Relaxed surfaces of Cr2BeSi3 (P3112)

Miller indices refer to the conventional cell with roughly a = 4.3 Å, c = 12.5 Å. A slab's termination, or an adsorbate's site, needn't be the most stable one. Unless it was free, the lattice is the bulk crystal's, which may come from another functional.

A (0001) slab (3 Be, 6 Cr and 9 Si atoms, net moment 9.1 μB), relaxed in r2SCAN with the first 6 atoms held:
18
Lattice="4.3639 0 0 -2.182 3.7793 0 0 0 24.5044" pbc="T T F"
Si 1.098 0.634 11.23
Cr -1.086 1.892 11.23
Be 1.102 3.156 11.23
Cr 2.182 0.042 13.275
Si 0 1.305 13.275
Si 2.182 2.605 13.275
Si 2.225 2.473 6.985
Cr 0.043 3.744 7.131
Be -0.009 1.188 7.157
Si 3.331 0.58 9.234
Cr 1.123 1.87 9.175
Si -1.086 3.102 9.153
Si 3.253 0.634 15.331
Cr 1.08 1.911 15.323
Be -1.108 3.167 15.292
Si 1.064 0.619 17.355
Cr 3.241 1.907 17.374
Si 1.052 3.125 17.457

A (10-10) slab (9 Be, 18 Cr and 27 Si atoms, net moment 21.2 μB), relaxed in r2SCAN with the first 20 atoms held:
54
Lattice="4.3639 0 0 0 12.2693 0 0 0 25.5698" pbc="T T F"
Cr 0 0 10.919
Cr 0 6.135 10.871
Be 1.102 4.09 11.537
Be 3.262 8.18 11.537
Si 3.312 2.045 11.566
Si 1.052 10.224 11.566
Si 2.182 6.135 12.088
Si 2.182 0 12.182
Cr 1.128 2.045 12.824
Cr 3.278 4.09 12.8
Cr 1.086 8.18 12.8
Cr 3.236 10.224 12.824
Be 0 0 13.445
Si 0 6.135 13.388
Si 3.347 2.045 14.106
Si 1.098 4.09 14.059
Si 3.266 8.18 14.059
Si 1.017 10.224 14.106
Cr 2.182 0 14.699
Cr 2.182 6.135 14.651
Cr 2.182 0 7.198
Si 1.184 2.18 7.749
Si 3.18 10.089 7.749
Be 3.169 4.203 8.089
Be 1.195 8.066 8.089
Si 0 6.135 8.264
Si 0 0 8.523
Cr 3.314 2.073 9.048
Cr 1.05 10.196 9.048
Cr 1.016 4.082 9.054
Cr 3.348 8.187 9.054
Si 2.182 6.135 9.478
Be 2.182 0 9.73
Si 1.162 2.019 10.31
Si 3.202 10.25 10.31
Si 3.228 4.094 10.369
Si 1.136 8.175 10.369
Si 1.122 2.059 15.291
Be 3.276 4.101 15.307
Be 1.088 8.168 15.307
Si 3.242 10.21 15.291
Si 0 6.135 15.823
Si 0 0 15.959
Cr 3.262 2.051 16.582
Cr 1.12 4.076 16.6
Cr 3.244 8.193 16.6
Cr 1.102 10.218 16.582
Be 2.182 0 17.137
Si 2.182 6.135 17.104
Si 1.03 1.878 17.712
Si 3.326 4.072 17.704
Si 1.038 8.197 17.704
Si 3.334 10.391 17.712
Cr 0 6.135 18.423

A (11-22) slab (15 Be, 30 Cr and 45 Si atoms, net moment 40.1 μB), relaxed in r2SCAN:
90
Lattice="7.5585 0 0 0 13.0222 0 0 0 23.3273" pbc="T T F"
Si 0.616 6.155 7.098
Si 3.155 6.358 7.079
Cr 5.7 6.196 7.201
Si 4.559 12.768 7.211
Cr 1.988 12.7 7.266
Si 1.17 1.971 7.442
Be 7.006 12.715 7.429
Si 6.247 1.906 7.498
Cr 7.43 8.417 7.546
Cr 3.753 1.948 7.562
Si 2.264 8.513 7.587
Be 5.037 8.446 7.727
Si 0.628 10.721 7.832
Si 4.483 4.228 7.89
Cr 1.93 4.281 7.894
Si 3.189 10.751 7.928
Cr 5.686 10.753 7.934
Be 6.987 4.264 7.987
Si 4.308 6.816 9.219
Cr 1.857 6.859 9.245
Be 3.231 0.336 9.323
Si 0.658 0.444 9.326
Cr 5.69 0.369 9.306
Si 6.92 6.861 9.278
Si 2.549 2.621 9.605
Cr 0.029 2.695 9.578
Si 5.096 2.662 9.613
Be 1.257 9.174 9.647
Cr 3.754 9.166 9.571
Si 6.253 9.183 9.658
Cr 5.664 4.946 9.935
Cr 1.875 11.464 9.943
Si 6.967 11.483 9.944
Be 3.157 4.949 9.984
Si 0.628 4.964 9.995
Si 4.378 11.48 10.042
Cr 1.901 1.099 11.324
Si 4.419 1.103 11.335
Be 6.926 1.113 11.317
Si 0.59 7.579 11.27
Si 3.125 7.595 11.295
Cr 5.649 7.605 11.297
Si 1.294 3.389 11.664
Cr 3.788 3.389 11.664
Si 6.385 3.389 11.664
Si 2.507 9.9 11.664
Be 5.005 9.9 11.664
Cr 7.536 9.9 11.664
Cr 1.901 5.679 12.004
Si 4.419 5.675 11.992
Be 6.926 5.666 12.01
Si 3.125 12.205 12.032
Cr 5.649 12.196 12.03
Si 0.59 12.221 12.057
Si 0.628 1.814 13.332
Be 3.157 1.829 13.344
Si 4.378 8.32 13.286
Cr 5.664 1.832 13.392
Cr 1.875 8.336 13.384
Si 6.967 8.318 13.383
Cr 0.029 4.083 13.75
Si 5.096 4.116 13.714
Si 2.549 4.157 13.722
Be 1.257 10.627 13.68
Si 6.253 10.617 13.669
Cr 3.754 10.634 13.756
Si 0.658 6.334 14.001
Be 3.231 6.442 14.004
Cr 5.69 6.409 14.021
Si 6.92 12.939 14.049
Cr 1.857 12.941 14.082
Si 4.308 12.984 14.108
Be 6.987 2.514 15.341
Cr 1.93 2.497 15.433
Si 4.483 2.55 15.437
Si 3.189 9.049 15.399
Cr 5.686 9.047 15.394
Si 0.628 9.08 15.495
Be 5.037 11.354 15.6
Si 2.264 11.287 15.741
Cr 3.753 4.83 15.765
Si 6.247 4.872 15.829
Cr 7.43 11.384 15.781
Si 1.17 4.807 15.885
Be 7.006 7.086 15.899
Cr 5.7 0.582 16.127
Si 4.559 7.032 16.116
Cr 1.988 7.1 16.061
Si 3.155 0.42 16.248
Si 0.616 0.623 16.229

A (2-1-12) slab (15 Be, 30 Cr and 45 Si atoms, net moment 28.6 μB), relaxed in r2SCAN:
90
Lattice="7.5585 0 0 0 13.0222 0 0 0 23.2084" pbc="T T F"
Si 6.796 9.186 7.053
Cr 1.877 9.162 7.155
Si 4.358 9.323 7.177
Si 0.578 2.622 7.272
Cr 5.541 2.701 7.259
Be 3.051 2.768 7.335
Si 1.513 0.357 7.401
Si 6.542 0.476 7.396
Cr 3.999 0.499 7.457
Si 2.455 6.845 7.534
Cr 0.005 6.985 7.51
Be 5.038 7.047 7.632
Si 4.278 4.783 7.689
Si 6.829 4.721 7.758
Be 3.12 11.219 7.84
Cr 5.71 11.222 7.849
Cr 1.782 4.644 7.857
Si 0.661 11.084 7.949
Cr 1.865 1.999 9.238
Si 3.166 8.492 9.216
Cr 5.668 8.542 9.223
Be 6.933 1.982 9.253
Si 0.571 8.575 9.279
Si 4.354 1.995 9.372
Cr 3.75 6.235 9.523
Cr 0.1 12.744 9.499
Be 1.302 6.236 9.596
Si 6.206 6.23 9.579
Si 2.655 12.744 9.553
Si 5.178 12.756 9.573
Si 0.522 3.948 9.807
Cr 5.614 3.958 9.842
Si 3.103 3.971 9.859
Cr 1.935 10.449 9.895
Si 4.417 10.457 9.89
Be 6.964 10.468 9.941
Si 0.641 1.279 11.27
Be 3.137 1.281 11.306
Cr 5.687 1.284 11.282
Cr 1.86 7.792 11.281
Si 4.362 7.783 11.324
Si 6.91 7.798 11.283
Si 2.506 5.513 11.604
Be 4.972 5.513 11.604
Cr 7.536 5.513 11.604
Si 1.367 12.024 11.604
Cr 3.884 12.024 11.604
Si 6.448 12.024 11.604
Cr 1.86 3.234 11.928
Si 4.362 3.243 11.884
Si 6.91 3.228 11.926
Si 0.641 9.747 11.939
Be 3.137 9.745 11.903
Cr 5.687 9.741 11.926
Cr 1.935 0.577 13.313
Si 4.417 0.569 13.318
Be 6.964 0.558 13.268
Si 3.103 7.055 13.35
Si 0.522 7.078 13.402
Cr 5.614 7.068 13.367
Be 1.302 4.79 13.612
Si 6.206 4.796 13.629
Si 5.178 11.292 13.636
Cr 3.75 4.791 13.685
Cr 0.1 11.304 13.709
Si 2.655 11.305 13.656
Si 4.354 9.031 13.836
Si 0.571 2.451 13.929
Si 3.166 2.534 13.992
Cr 5.668 2.484 13.985
Cr 1.865 9.027 13.97
Be 6.933 9.044 13.955
Si 0.661 12.965 15.259
Cr 1.782 6.382 15.351
Be 3.12 12.829 15.368
Cr 5.71 12.827 15.36
Si 4.278 6.243 15.52
Si 6.829 6.305 15.45
Be 5.038 3.979 15.576
Cr 0.005 4.041 15.699
Si 2.455 4.181 15.674
Cr 3.999 10.527 15.752
Si 6.542 10.55 15.813
Si 1.513 10.669 15.807
Be 3.051 8.258 15.873
Cr 5.541 8.325 15.95
Si 0.578 8.404 15.937
Si 4.358 1.703 16.031
Cr 1.877 1.864 16.053
Si 6.796 1.84 16.155

A (11-20) slab (15 Be, 30 Cr and 45 Si atoms, net moment 40.1 μB), relaxed in r2SCAN:
90
Lattice="7.5585 0 0 0 12.2693 0 0 0 25.18" pbc="T T F"
Si 6.856 10.099 7.105
Si 4.408 10.173 7.136
Si 0.716 0.068 7.219
Cr 1.882 10.229 7.172
Cr 5.767 12.244 7.216
Be 3.24 12.255 7.39
Si 4.899 2.071 8.103
Si 2.428 2.041 8.153
Cr 7.496 2.044 8.244
Cr 0.069 8.205 8.258
Si 2.489 8.174 8.311
Be 5.141 8.249 8.35
Si 4.358 6.143 9.188
Si 6.862 6.164 9.204
Si 0.678 4.081 9.262
Cr 5.647 4.063 9.333
Cr 5.676 10.235 9.349
Si 4.445 0.038 9.42
Be 3.141 4.115 9.388
Cr 1.851 6.168 9.353
Si 3.197 10.239 9.351
Si 0.59 10.288 9.395
Be 6.988 12.249 9.394
Cr 1.917 12.26 9.359
Si 1.296 2.046 10.412
Si 6.313 1.997 10.404
Cr 3.785 2.09 10.382
Cr 3.781 8.162 10.369
Be 1.319 8.226 10.46
Si 6.249 8.186 10.452
Si 0.56 6.13 11.428
Cr 5.647 6.122 11.433
Si 0.645 0.003 11.527
Be 3.147 0.011 11.506
Cr 1.883 4.102 11.468
Si 4.394 4.086 11.536
Be 6.939 4.079 11.517
Si 3.151 6.143 11.48
Cr 1.882 10.222 11.539
Si 6.92 10.234 11.536
Cr 5.683 12.267 11.527
Si 4.378 10.223 11.572
Cr 0.004 2.045 12.59
Si 2.583 2.045 12.59
Si 5.059 2.045 12.59
Si 2.525 8.18 12.59
Be 4.998 8.18 12.59
Cr 7.555 8.18 12.59
Si 4.394 0.003 13.644
Cr 1.882 6.138 13.641
Si 4.378 6.136 13.608
Si 6.92 6.125 13.644
Be 6.939 0.011 13.663
Si 0.645 4.086 13.653
Be 3.147 4.078 13.674
Cr 5.683 4.092 13.653
Si 3.151 10.216 13.7
Cr 5.647 10.238 13.747
Cr 1.883 12.257 13.712
Si 0.56 10.229 13.752
Be 1.319 8.133 14.72
Si 6.249 8.174 14.728
Si 1.296 2.044 14.768
Cr 3.785 2 14.798
Si 6.313 2.093 14.776
Cr 3.781 8.197 14.811
Cr 5.647 0.027 15.847
Cr 1.917 4.099 15.821
Si 4.445 4.051 15.76
Be 6.988 4.111 15.786
Si 0.59 6.071 15.785
Si 3.197 6.12 15.829
Cr 5.676 6.124 15.831
Cr 1.851 10.191 15.827
Be 3.141 12.244 15.792
Si 0.678 0.008 15.918
Si 4.358 10.216 15.992
Si 6.862 10.195 15.976
Be 5.141 8.11 16.83
Cr 7.496 2.045 16.936
Cr 0.069 8.154 16.922
Si 2.489 8.185 16.869
Si 2.428 2.049 17.027
Si 4.899 2.019 17.077
Be 3.24 4.104 17.79
Si 0.716 4.021 17.961
Cr 5.767 4.115 17.964
Cr 1.882 6.13 18.008
Si 4.408 6.186 18.044
Si 6.856 6.26 18.075

A (11-21) slab (30 Be, 60 Cr and 90 Si atoms, net moment 77.9 μB), relaxed in r2SCAN:
180
Lattice="7.5585 0 0 0 24.9236 0 0 0 25.0212" pbc="T T F"
Cr 7.461 8.526 7.118
Si 2.228 8.64 7.312
Be 5.182 8.437 7.426
Si 4.646 12.806 7.484
Cr 5.755 0.18 7.575
Si 0.665 0.286 7.575
Cr 2.072 12.742 7.58
Be 3.22 0.313 7.708
Be 7.083 12.759 7.662
Si 0.706 10.748 7.773
Si 4.321 23.193 7.838
Si 3.282 10.739 7.921
Cr 5.756 10.673 7.887
Si 6.721 22.887 7.897
Cr 1.823 23.121 7.888
Si 2.356 2.382 8.147
Si 4.854 2.381 8.092
Si 1.216 14.935 8.112
Cr 7.435 2.401 8.249
Cr 3.797 14.891 8.235
Si 6.279 14.875 8.159
Si 6.784 6.615 8.405
Si 3.207 19.184 8.435
Si 4.289 6.56 8.48
Si 0.724 19.125 8.475
Cr 1.79 6.671 8.555
Cr 5.771 19.16 8.567
Si 0.6 4.591 8.899
Si 4.537 17.083 8.914
Be 3.073 4.609 8.979
Cr 5.592 4.557 8.959
Cr 1.968 17.097 8.96
Be 7.047 17.107 9.015
Cr 3.743 8.815 9.21
Si 2.366 21.262 9.348
Cr 7.551 21.258 9.297
Be 5.179 21.377 9.34
Si 6.243 8.849 9.407
Be 1.259 8.901 9.383
Cr 1.858 0.544 9.685
Be 6.941 0.535 9.733
Be 3.298 13.015 9.706
Cr 5.756 13.031 9.673
Si 0.714 13.116 9.709
Si 4.394 0.614 9.751
Cr 1.936 11.06 9.992
Si 7.03 11.057 10.005
Si 4.438 11.024 10.11
Si 0.518 23.484 10.111
Si 3.137 23.496 10.052
Cr 5.6 23.507 10.06
Cr 3.729 2.808 10.329
Cr 0.07 15.286 10.338
Si 6.262 2.716 10.373
Si 1.241 2.768 10.368
Si 2.603 15.207 10.362
Si 5.136 15.252 10.371
Si 0.501 6.977 10.617
Cr 5.592 6.962 10.644
Si 4.389 19.442 10.641
Si 3.093 7.011 10.693
Cr 1.929 19.426 10.706
Si 6.997 19.472 10.744
Cr 1.826 4.988 11.039
Cr 5.729 17.461 11.044
Si 4.331 4.98 11.107
Be 6.886 4.97 11.089
Be 3.232 17.445 11.109
Si 0.681 17.452 11.124
Si 2.504 9.229 11.441
Cr 7.552 9.207 11.419
Be 1.217 21.637 11.433
Cr 3.773 21.654 11.415
Si 6.319 21.671 11.433
Be 5.016 9.179 11.461
Si 0.6 0.949 11.83
Be 3.088 0.962 11.805
Cr 5.633 0.957 11.838
Cr 1.957 13.428 11.798
Si 4.487 13.418 11.815
Be 6.979 13.422 11.795
Si 0.649 11.433 12.194
Si 3.185 11.432 12.181
Cr 5.694 11.389 12.184
Cr 1.837 23.853 12.216
Si 4.328 23.895 12.237
Si 6.866 23.879 12.214
Si 2.531 3.159 12.511
Si 5.003 3.159 12.511
Cr 7.514 3.159 12.511
Si 1.343 15.621 12.511
Cr 3.848 15.621 12.511
Si 6.429 15.621 12.511
Si 4.328 7.348 12.784
Cr 1.837 7.389 12.805
Si 6.866 7.363 12.807
Si 0.649 19.81 12.827
Si 3.185 19.81 12.84
Cr 5.694 19.854 12.837
Si 0.6 5.37 13.192
Be 3.088 5.357 13.217
Cr 5.633 5.361 13.183
Cr 1.957 17.814 13.223
Si 4.487 17.824 13.206
Be 6.979 17.821 13.226
Be 1.217 9.606 13.588
Cr 3.773 9.588 13.606
Si 6.319 9.571 13.588
Si 2.504 22.013 13.581
Cr 7.552 22.036 13.602
Be 5.016 22.064 13.56
Si 4.331 1.339 13.914
Be 6.886 1.349 13.932
Si 0.681 13.791 13.897
Be 3.232 13.798 13.912
Cr 1.826 1.331 13.982
Cr 5.729 13.781 13.977
Cr 1.929 11.816 14.315
Si 6.997 11.77 14.277
Si 3.093 24.232 14.328
Si 4.389 11.801 14.38
Si 0.501 24.265 14.405
Cr 5.592 24.281 14.377
Si 6.262 3.603 14.648
Cr 3.729 3.511 14.692
Si 1.241 3.551 14.653
Cr 0.07 15.957 14.683
Si 2.603 16.035 14.659
Si 5.136 15.991 14.65
Si 0.518 7.758 14.91
Si 4.438 20.219 14.911
Si 3.137 7.747 14.97
Cr 5.6 7.736 14.961
Cr 1.936 20.183 15.03
Si 7.03 20.185 15.017
Si 4.394 5.705 15.271
Cr 1.858 5.774 15.336
Be 6.941 5.784 15.288
Si 0.714 18.127 15.312
Be 3.298 18.227 15.316
Cr 5.756 18.212 15.349
Be 1.259 22.342 15.638
Si 6.243 22.394 15.614
Be 5.179 9.866 15.681
Si 2.366 9.98 15.674
Cr 7.551 9.984 15.724
Cr 3.743 22.428 15.811
Be 3.073 1.709 16.042
Be 7.047 14.135 16.006
Si 0.6 1.728 16.123
Cr 5.592 1.762 16.062
Cr 1.968 14.146 16.061
Si 4.537 14.159 16.107
Si 0.724 12.117 16.546
Cr 5.771 12.082 16.454
Cr 1.79 24.571 16.466
Si 4.289 24.683 16.541
Si 3.207 12.058 16.586
Si 6.784 24.627 16.616
Cr 7.435 3.918 16.773
Cr 3.797 16.351 16.786
Si 2.356 3.937 16.874
Si 4.854 3.938 16.929
Si 1.216 16.307 16.909
Si 6.279 16.368 16.862
Cr 1.823 8.121 17.133
Si 6.721 8.355 17.124
Si 3.282 20.503 17.1
Cr 5.756 20.569 17.134
Si 4.321 8.05 17.183
Si 0.706 20.494 17.249
Be 3.22 6.006 17.314
Si 0.665 6.033 17.446
Cr 5.755 6.138 17.446
Cr 2.072 18.5 17.441
Be 7.083 18.483 17.36
Si 4.646 18.437 17.537
Be 5.182 22.806 17.595
Si 2.228 22.602 17.709
Cr 7.461 22.716 17.903
